Relaxed structures: Immm K2PtS2(001) on P41212 SiO2(001)

2 cells of K2PtS2(001) on 2 of SiO2(001), with [100] along [110]; the film is strained by −0.7% and −3.0% in the plane and +0.8% along its normal. The learned potential PET-MAD placed the film on the substrate, for up to three pairs of terminations. DFT then relaxed up to 6 Å on each side of the interface, with the rest of the substrate held and the rest of the film rigid, and the same atoms of each slab alone.

The interface (20 K, 44 O, 10 Pt, 20 S and 22 Si atoms), relaxed in r2SCAN+rVV10:
116
Lattice="4.9536 4.9536 0 -4.9536 4.9536 0 0 0 57.6" pbc="T T F"
O -1.911 6.255 6.989
O 3.043 6.255 6.989
Si -3.047 5.896 7.914
Si 1.907 5.896 7.914
O -3.693 4.457 8.214
O 1.261 4.457 8.214
O 1.221 1.936 8.986
O 1.221 6.889 8.986
Si -3.45 3.454 9.461
Si 1.504 3.454 9.461
O -1.915 3.633 9.933
O 3.039 3.633 9.933
O 0.56 3.786 10.721
O 0.56 8.74 10.721
Si -0.968 3.989 11.189
Si 3.986 3.989 11.189
O -1.185 5.525 11.632
O 3.769 5.525 11.632
O -1.302 3.046 12.453
O -1.302 7.999 12.453
Si -1.513 1.513 12.903
Si -1.513 6.466 12.903
O -3.046 6.256 13.353
O 1.908 6.256 13.353
O -0.569 1.174 14.167
O -0.569 6.128 14.167
Si 0.964 0.964 14.617
Si 0.964 5.918 14.617
O -3.779 4.385 15.067
O 1.174 4.385 15.067
O 1.302 1.908 15.881
O 1.303 6.862 15.881
Si -3.441 3.441 16.331
Si 1.513 3.441 16.331
O -1.908 3.651 16.781
O 3.046 3.651 16.781
O 0.569 3.779 17.595
O 0.569 8.733 17.595
Si -0.964 3.989 18.044
Si 3.989 3.989 18.044
O -1.174 5.523 18.494
O 3.779 5.523 18.494
O -1.302 3.046 19.308
O -1.302 7.999 19.308
Si -1.513 1.513 19.758
Si -1.513 6.466 19.758
O -3.047 6.299 20.232
O 1.897 6.413 20.252
O -0.583 1.062 20.997
O -0.578 6.03 21.017
Si 0.952 1.018 21.495
Si 0.963 5.963 21.47
O 1.46 4.548 22.006
O -3.615 4.522 22.089
O 1.106 2.053 22.702
O 0.965 7.064 22.76
Si 1.664 3.468 23.209
Si -3.21 3.598 23.339
O 3.27 3.274 23.441
O -1.679 3.693 23.726
Si -0.411 7.404 23.97
O 0.85 3.954 24.487
O -0.749 6.004 24.588
O 0.656 8.493 24.567
Si -0.69 4.354 24.944
O -1.102 4.012 26.377
K -2.306 2.794 28.364
K 0.077 5.124 28.476
S 2.742 5.053 30.114
S -0.022 7.809 30.109
Pt 0.121 0.236 30.17
Pt 2.596 2.716 30.164
S 0.261 2.566 30.252
S -2.501 5.336 30.251
K -2.37 2.704 32.029
K 0.13 5.199 32.044
K 3.833 3.95 33.017
K 1.357 1.473 33.063
S -1.258 1.611 34.901
S -3.46 3.812 34.902
Pt -1.121 3.95 34.898
S 1.219 4.088 34.901
S -0.983 6.289 34.902
Pt 1.356 6.427 34.898
K 1.354 1.473 36.721
K 3.831 3.95 36.721
K -2.358 2.714 37.773
K 0.118 5.191 37.773
Pt 0.117 0.235 39.591
S 0.255 2.573 39.595
Pt 2.594 2.712 39.591
S 2.732 5.05 39.595
S -2.496 5.327 39.594
S -0.019 7.803 39.594
K -2.361 2.711 41.414
K 0.116 5.188 41.414
K 1.357 1.475 42.466
K 3.834 3.952 42.466
S -1.258 1.611 44.287
S -3.46 3.812 44.288
Pt -1.121 3.95 44.284
S 1.219 4.088 44.287
S -0.983 6.289 44.288
Pt 1.356 6.427 44.284
K 1.355 1.472 46.132
K 3.832 3.949 46.132
K -2.361 2.715 47.112
K 0.116 5.192 47.112
Pt 0.118 0.235 49.01
S 0.256 2.573 49.001
Pt 2.594 2.712 49.01
S 2.733 5.049 49.001
S -2.497 5.327 49.008
S -0.02 7.804 49.008
K -2.355 2.712 50.59
K 0.122 5.189 50.59

The strained slab of Immm K2PtS2(001) alone (20 K, 10 Pt and 20 S atoms), relaxed in r2SCAN+rVV10:
50
Lattice="4.9536 4.9536 0 -4.9536 4.9536 0 0 0 35.84" pbc="T T F"
K -0.247 4.389 6.912
K 2.235 6.87 6.911
S -0.106 1.776 8.496
S 2.37 4.253 8.487
S -2.86 4.53 8.495
Pt -2.722 6.868 8.468
S -0.383 7.006 8.486
Pt -0.245 9.345 8.468
K -0.244 4.393 10.388
K 2.23 6.866 10.388
K -3.962 5.627 11.35
K -1.485 8.103 11.345
Pt -1.486 3.15 13.218
S 0.855 3.288 13.221
S -1.348 5.488 13.222
Pt 0.991 5.627 13.218
S 3.331 5.765 13.221
S 1.129 7.965 13.222
K -3.964 5.626 15.041
K -1.487 8.103 15.041
K -0.246 4.39 16.093
K 2.231 6.867 16.093
S -0.11 1.773 17.915
S 2.367 4.25 17.915
S -2.861 4.527 17.914
Pt -2.724 6.866 17.911
S -0.384 7.003 17.914
Pt -0.247 9.342 17.911
K -0.249 4.388 19.734
K 2.228 6.865 19.734
K -3.962 5.629 20.786
K -1.485 8.106 20.786
Pt -1.486 3.15 22.604
S 0.855 3.288 22.607
S -1.348 5.488 22.608
Pt 0.991 5.627 22.604
S 3.331 5.765 22.607
S 1.129 7.965 22.608
K -3.963 5.626 24.452
K -1.486 8.102 24.452
K -0.249 4.392 25.432
K 2.228 6.869 25.432
S -0.109 1.773 27.321
S 2.368 4.249 27.321
S -2.862 4.527 27.328
Pt -2.724 6.865 27.33
S -0.385 7.004 27.328
Pt -0.247 9.342 27.33
K -0.242 4.389 28.91
K 2.234 6.866 28.91

The interface (20 K, 44 O, 10 Pt, 20 S and 22 Si atoms), relaxed in r2SCAN+rVV10:
116
Lattice="4.9536 4.9536 0 -4.9536 4.9536 0 0 0 57.6" pbc="T T F"
O -0.788 1.311 7.176
O -0.788 6.264 7.176
Si 0.475 0.944 7.921
Si 0.475 5.897 7.921
O -3.851 4.433 8.088
O 1.103 4.433 8.088
O 1.343 1.916 8.856
O 1.343 6.87 8.856
Si -3.424 3.457 9.306
Si 1.529 3.457 9.306
O -1.89 3.669 9.744
O 3.064 3.669 9.744
O 0.587 3.775 10.586
O 0.587 8.728 10.586
Si -0.954 3.99 11.019
Si -0.954 8.944 11.019
O -1.163 5.53 11.457
O 3.791 5.529 11.457
O -1.302 3.046 12.277
O -1.302 7.999 12.277
Si -1.513 1.513 12.727
Si -1.513 6.466 12.727
O -3.046 6.256 13.177
O 1.908 6.256 13.177
O -0.569 1.174 13.991
O -0.569 6.128 13.991
Si 0.964 0.964 14.44
Si 0.964 5.918 14.44
O -3.779 4.385 14.89
O 1.174 4.385 14.89
O 1.302 1.908 15.704
O 1.303 6.862 15.704
Si -3.441 3.441 16.154
Si 1.513 3.441 16.154
O -1.908 3.651 16.604
O 3.046 3.651 16.604
O 0.569 3.779 17.418
O 0.569 8.733 17.418
Si -0.964 3.989 17.868
Si 3.989 3.989 17.868
O -1.174 5.523 18.318
O 3.779 5.523 18.318
O -1.302 3.046 19.132
O -1.302 7.999 19.132
Si -1.513 1.513 19.582
Si -1.513 6.466 19.582
O -3.069 6.303 19.941
O 1.936 6.208 20.132
O -0.526 1.181 20.832
O -0.596 6.1 20.845
Si -3.928 5.925 21.242
Si 0.919 5.909 21.365
O -3.608 4.384 21.621
O 1.066 4.402 21.918
O 1.435 1.896 22.501
O 1.15 6.916 22.602
Si -3.449 3.495 22.971
Si 1.401 3.387 23.135
O -1.97 3.535 23.55
O 2.848 3.789 23.755
Si 4.029 4.88 23.764
O 0.456 9.044 24.075
O 0.409 3.396 24.386
O -1.174 1.244 24.623
Si -1.102 2.912 24.8
O -1.545 3.309 26.23
K -0.321 4.48 28.071
K 2.209 7.036 28.055
S 2.35 4.338 29.922
S -0.128 1.859 30.004
S -2.897 4.631 30.04
Pt -2.752 6.96 29.977
S -0.419 7.105 29.956
Pt -0.273 9.437 29.977
K -0.257 4.474 31.801
K 2.206 6.938 31.8
K -1.507 8.183 32.823
K -3.986 5.708 32.851
Pt -1.505 3.225 34.684
S 0.835 3.362 34.687
S -1.367 5.563 34.688
Pt 0.972 5.701 34.684
S 3.312 5.839 34.687
S 1.11 8.039 34.688
K -3.983 5.701 36.507
K -1.506 8.178 36.507
K -0.265 4.465 37.559
K 2.211 6.942 37.559
S -0.129 1.847 39.38
S 2.348 4.324 39.38
S -2.88 4.601 39.38
Pt -2.743 6.94 39.376
S -0.403 7.078 39.38
Pt -0.266 9.416 39.376
K -0.268 4.462 41.2
K 2.209 6.939 41.2
K -3.981 5.703 42.252
K -1.504 8.18 42.252
Pt -1.505 3.225 44.069
S 0.835 3.362 44.073
S -1.367 5.563 44.073
Pt 0.972 5.701 44.069
S 3.312 5.839 44.073
S 1.11 8.04 44.073
K -3.982 5.7 45.917
K -1.505 8.177 45.917
K -0.268 4.466 46.898
K 2.209 6.943 46.898
S -0.128 1.847 48.787
S 2.349 4.324 48.787
S -2.881 4.601 48.793
Pt -2.743 6.94 48.796
S -0.404 7.078 48.793
Pt -0.266 9.416 48.796
K -0.262 4.463 50.376
K 2.215 6.94 50.376
